Relaxed structures from a DFT study of these cases:
- bis(ethylcyclopentadienyl)ruthenium adsorbed on a full inhibitor layer of HCOOH (bound by HCOOH → CHO2* + ½ H2; 7.6 per nm²) on bare Ru(0001)
- the reaction Ru(EtCp)2 → C14H17Ru* + H* (by C-H scission; Ru(EtCp)2 = bis(ethylcyclopentadienyl)ruthenium) at a full inhibitor layer of HCOOH (bound by HCOOH → CHO2* + ½ H2; 7.6 per nm²) on bare Ru(0001)
- the reaction [CHO2]* + Ru(EtCp)2 → EtCp* + [CHO2]Ru(EtCp)* (Ru(EtCp)2 = bis(ethylcyclopentadienyl)ruthenium) at a full inhibitor layer of HCOOH (bound by HCOOH → CHO2* + ½ H2; 7.6 per nm²) on bare Ru(0001)
- bis(ethylcyclopentadienyl)ruthenium adsorbed on a full inhibitor layer of HCOOH (bound by HCOOH → CHO2* + ½ H2; 7.6 per nm²), less one molecule per cell, on bare Ru(0001)
- the reaction Ru(EtCp)2 → C14H17Ru* + H* (by C-H scission; Ru(EtCp)2 = bis(ethylcyclopentadienyl)ruthenium) at a full inhibitor layer of HCOOH (bound by HCOOH → CHO2* + ½ H2; 7.6 per nm²), less one molecule per cell, on bare Ru(0001)

They can include metastable forms and reference structures, such as a clean host or a free molecule. Learned potentials proposed many of the starting structures, and made any amorphous part.

A slab (C25H29O22Ru101), relaxed in r2SCAN+rVV10 with the first 50 atoms held:
177
Lattice="13.485 0 0 -6.7425 11.6784 0 0 0 30" pbc="T T F"
Ru 0 1.557 6
Ru 2.697 1.557 6
Ru 5.394 1.557 6
Ru 8.091 1.557 6
Ru 10.788 1.557 6
Ru -1.349 3.893 6
Ru 1.348 3.893 6
Ru 4.045 3.893 6
Ru 6.742 3.893 6
Ru 9.439 3.893 6
Ru -2.697 6.229 6
Ru 0 6.229 6
Ru 2.697 6.229 6
Ru 5.394 6.229 6
Ru 8.091 6.229 6
Ru -4.046 8.564 6
Ru -1.349 8.564 6
Ru 1.348 8.564 6
Ru 4.045 8.564 6
Ru 6.742 8.564 6
Ru -5.394 10.9 6
Ru -2.697 10.9 6
Ru 0 10.9 6
Ru 2.697 10.9 6
Ru 5.394 10.9 6
Ru 1.348 0.779 8.126
Ru 4.045 0.779 8.126
Ru 6.742 0.779 8.126
Ru 9.439 0.779 8.126
Ru 12.136 0.779 8.126
Ru 0 3.114 8.126
Ru 2.697 3.114 8.126
Ru 5.394 3.114 8.126
Ru 8.091 3.114 8.126
Ru 10.788 3.114 8.126
Ru -1.349 5.45 8.126
Ru 1.348 5.45 8.126
Ru 4.045 5.45 8.126
Ru 6.742 5.45 8.126
Ru 9.439 5.45 8.126
Ru -2.697 7.786 8.126
Ru 0 7.786 8.126
Ru 2.697 7.786 8.126
Ru 5.394 7.786 8.126
Ru 8.091 7.786 8.126
Ru -4.046 10.121 8.126
Ru -1.349 10.121 8.126
Ru 1.348 10.121 8.126
Ru 4.045 10.121 8.126
Ru 6.742 10.121 8.126
Ru 8.093 1.56 10.25
Ru 10.794 1.563 10.25
Ru -1.347 3.893 10.249
Ru 5.399 6.218 10.244
Ru -4.05 8.561 10.249
Ru 1.351 8.562 10.236
Ru 4.044 8.567 10.249
Ru 6.739 8.558 10.248
Ru -2.707 10.91 10.244
Ru 2.693 10.907 10.248
Ru 0.008 1.56 10.251
Ru 2.702 1.558 10.259
Ru 5.384 1.552 10.269
Ru 1.346 3.899 10.256
Ru 4.047 3.881 10.269
Ru 6.743 3.887 10.25
Ru 9.442 3.892 10.254
Ru -2.692 6.228 10.252
Ru 0.004 6.231 10.255
Ru 2.705 6.22 10.251
Ru 8.092 6.226 10.253
Ru -1.343 8.564 10.258
Ru -5.392 10.901 10.251
Ru 0.002 10.895 10.251
Ru 5.391 10.902 10.25
Ru 2.689 7.786 12.243
Ru 1.341 0.731 12.3
Ru 6.805 0.732 12.289
Ru 9.482 0.799 12.287
Ru 12.126 0.798 12.281
Ru 0.005 3.121 12.29
Ru 2.625 3.113 12.346
Ru 5.457 3.114 12.341
Ru 8.079 3.115 12.293
Ru 10.79 3.152 12.291
Ru 4.055 5.449 12.289
Ru 9.467 5.44 12.291
Ru -1.306 5.481 12.295
Ru 1.399 5.482 12.297
Ru 6.746 5.467 12.287
Ru -2.712 7.798 12.285
Ru 0.005 7.792 12.289
Ru 5.351 7.796 12.282
Ru 8.062 7.761 12.287
Ru -4.045 10.085 12.29
Ru -1.365 10.137 12.273
Ru 1.347 10.105 12.282
Ru 4.036 10.101 12.283
Ru 6.741 10.122 12.275
Ru 4.047 0.681 12.364
H 4.024 2.278 13.111
O -4.045 9.793 14.343
O 6.779 10.248 14.343
C 4.492 0.24 14.416
O 1.157 0.518 14.35
O 7.163 0.53 14.352
O 9.723 0.82 14.353
O 11.96 0.845 14.353
O 2.332 3.093 14.427
O 5.697 3.116 14.416
O 7.942 3.123 14.364
O 0.086 3.155 14.356
O 10.745 3.381 14.351
O 9.604 5.317 14.362
O 3.957 5.479 14.363
O 6.792 5.649 14.353
O -1.109 5.707 14.361
O 1.726 5.747 14.383
O 7.905 7.594 14.357
O -0.1 7.721 14.357
O -2.807 7.932 14.369
O 5.121 7.937 14.363
O 4.026 9.897 14.363
O 1.279 10.141 14.356
H -1.798 10.896 14.446
H 5.311 0.927 14.538
C 10.841 0.83 14.916
C 1.185 3.095 14.946
C 6.833 3.109 14.95
C 10.194 4.356 14.915
C 2.855 5.624 14.932
C 7.338 6.624 14.916
C -0.617 6.72 14.916
C -3.476 8.84 14.92
C 4.597 8.93 14.923
C -6.181 11.24 14.902
C 0.904 11.2 14.919
C 3.674 0.434 15.687
H 3.264 1.444 15.692
H -3.889 11.413 15.768
H 10.841 0.828 16.015
H 1.15 3.061 16.045
H 6.854 3.079 16.048
H 10.227 4.367 16.013
H 2.869 5.656 16.031
H 7.323 6.63 16.014
H -0.634 6.73 16.014
H -3.546 8.813 16.017
H 4.619 8.943 16.023
H 0.981 11.237 16.013
H -6.238 11.268 15.998
H -1.526 9.793 16.767
C 4.581 0.269 16.873
H 1.315 1.147 17.274
C -1.5 10.741 17.286
C 4.934 1.282 17.819
H -1.017 1.807 17.805
H 4.588 2.305 17.782
H -5.247 9.984 17.807
H 12.649 0.06 18.004
C 0.998 1.183 18.32
C -0.523 1.032 18.395
C -0.763 11.012 18.481
H 1.293 2.167 18.697
C -4.857 10.436 18.709
C 5.783 0.708 18.816
Ru -2.896 11.358 18.831
H -0.161 10.304 19.032
C 1.735 0.132 19.088
H 12.608 1.102 19.425
H 6.205 1.221 19.666
H -3.822 8.723 19.719
C -4.098 9.767 19.72
C 2.399 0.295 20.348
C -3.782 10.72 20.735
H 2.464 1.22 20.902
H -3.221 10.525 21.636

A slab (C25H29O22Ru101), relaxed in r2SCAN+rVV10 with the first 50 atoms held:
177
Lattice="13.485 0 0 -6.7425 11.6784 0 0 0 30" pbc="T T F"
Ru 0 1.557 6
Ru 2.697 1.557 6
Ru 5.394 1.557 6
Ru 8.091 1.557 6
Ru 10.788 1.557 6
Ru -1.349 3.893 6
Ru 1.348 3.893 6
Ru 4.045 3.893 6
Ru 6.742 3.893 6
Ru 9.439 3.893 6
Ru -2.697 6.229 6
Ru 0 6.229 6
Ru 2.697 6.229 6
Ru 5.394 6.229 6
Ru 8.091 6.229 6
Ru -4.046 8.564 6
Ru -1.349 8.564 6
Ru 1.348 8.564 6
Ru 4.045 8.564 6
Ru 6.742 8.564 6
Ru -5.394 10.9 6
Ru -2.697 10.9 6
Ru 0 10.9 6
Ru 2.697 10.9 6
Ru 5.394 10.9 6
Ru 1.348 0.779 8.126
Ru 4.045 0.779 8.126
Ru 6.742 0.779 8.126
Ru 9.439 0.779 8.126
Ru 12.136 0.779 8.126
Ru 0 3.114 8.126
Ru 2.697 3.114 8.126
Ru 5.394 3.114 8.126
Ru 8.091 3.114 8.126
Ru 10.788 3.114 8.126
Ru -1.349 5.45 8.126
Ru 1.348 5.45 8.126
Ru 4.045 5.45 8.126
Ru 6.742 5.45 8.126
Ru 9.439 5.45 8.126
Ru -2.697 7.786 8.126
Ru 0 7.786 8.126
Ru 2.697 7.786 8.126
Ru 5.394 7.786 8.126
Ru 8.091 7.786 8.126
Ru -4.046 10.121 8.126
Ru -1.349 10.121 8.126
Ru 1.348 10.121 8.126
Ru 4.045 10.121 8.126
Ru 6.742 10.121 8.126
Ru 5.376 1.554 10.247
Ru 8.093 1.56 10.238
Ru 6.74 3.896 10.232
Ru 5.396 6.221 10.246
Ru 1.346 8.57 10.246
Ru 2.696 10.907 10.247
Ru 0.003 1.559 10.264
Ru 2.697 1.554 10.257
Ru 10.788 1.56 10.258
Ru -1.346 3.885 10.261
Ru 1.349 3.889 10.271
Ru 4.044 3.889 10.262
Ru 9.444 3.893 10.264
Ru -2.693 6.226 10.258
Ru 0.004 6.223 10.256
Ru 2.701 6.221 10.255
Ru 8.096 6.229 10.256
Ru -4.049 8.565 10.259
Ru -1.351 8.567 10.259
Ru 4.042 8.566 10.25
Ru 6.739 8.561 10.257
Ru -5.395 10.896 10.258
Ru -2.7 10.899 10.253
Ru 0.004 10.899 10.265
Ru 5.395 10.902 10.261
Ru 2.684 7.788 12.249
Ru 1.347 0.735 12.304
Ru 4.045 0.77 12.278
Ru 6.729 0.798 12.257
Ru 9.443 0.785 12.293
Ru 12.098 0.791 12.307
Ru 0.026 3.11 12.321
Ru 2.698 3.079 12.316
Ru 5.427 3.085 12.285
Ru 8.047 3.104 12.27
Ru 10.775 3.139 12.304
Ru 4.053 5.44 12.294
Ru 9.458 5.433 12.302
Ru -1.313 5.463 12.299
Ru 1.396 5.466 12.3
Ru 6.747 5.464 12.281
Ru -2.72 7.801 12.3
Ru 0 7.767 12.288
Ru 5.349 7.796 12.287
Ru 8.065 7.76 12.303
Ru -4.019 10.103 12.298
Ru -1.314 10.147 12.302
Ru 1.347 10.126 12.295
Ru 4.034 10.095 12.287
Ru 6.753 10.124 12.298
O 6.748 2.656 13.971
O 9.574 0.798 14.35
O 6.793 5.602 14.334
O 1.241 0.502 14.371
O 11.828 0.804 14.373
O 2.503 2.964 14.394
O 0.25 3.104 14.389
O 10.687 3.331 14.366
O 9.54 5.257 14.369
O 3.95 5.464 14.381
O -1.155 5.646 14.366
O 1.711 5.671 14.378
O -0.085 7.623 14.361
O 7.906 7.557 14.371
O 5.131 7.931 14.367
O -2.819 7.966 14.374
O -3.876 9.946 14.363
O 4.004 9.873 14.362
O 1.193 10.121 14.367
O -1.055 10.253 14.369
O 6.829 10.254 14.372
C 10.695 0.804 14.921
C 1.365 2.977 14.945
C 10.13 4.302 14.934
C 2.838 5.62 14.936
C -0.636 6.641 14.923
C 7.343 6.574 14.914
C 4.589 8.916 14.926
C -3.329 8.968 14.932
C 0.069 10.119 14.925
C -6.091 11.223 14.933
C 6.745 3.048 15.247
H 5.723 3.203 15.626
H 3.246 0.756 15.724
O 7.739 3.179 15.915
H 5.92 0.763 15.997
H 10.678 0.81 16.017
H 1.364 2.886 16.04
H 10.157 4.314 16.028
H 2.84 5.73 16.029
H 7.329 6.554 16.011
H -0.656 6.654 16.021
H 4.604 8.928 16.025
H -3.294 9.002 16.029
H 0.061 10.021 16.017
H -6.105 11.237 16.03
C 3.796 0.418 16.59
C 5.215 0.42 16.737
H 8.146 0.206 16.829
H 3.978 4.144 16.789
C 4.129 3.801 17.8
C -3.502 11.556 17.791
C 8.024 0.448 17.888
H 7.794 1.513 17.945
H 6.362 3.777 17.974
H -4.551 11.423 18.006
C -1.189 11.554 18.018
Ru 4.356 1.693 18.262
H 8.985 0.274 18.376
C 5.396 3.597 18.427
H 0.419 10.222 18.411
C 0.189 11.289 18.545
H 2.046 3.453 18.561
C 3.112 3.417 18.728
C -2.422 11.224 18.667
H -2.516 10.785 19.65
H 0.19 11.454 19.627
C 5.175 3.085 19.745
C 3.757 2.976 19.925
H 7.138 2.46 20.216
H 3.257 2.623 20.814
C 6.242 2.789 20.751
H 5.501 0.833 21.301
H 6.519 3.721 21.26
C 5.842 1.748 21.789
H 6.682 1.502 22.441
H 5.029 2.109 22.422
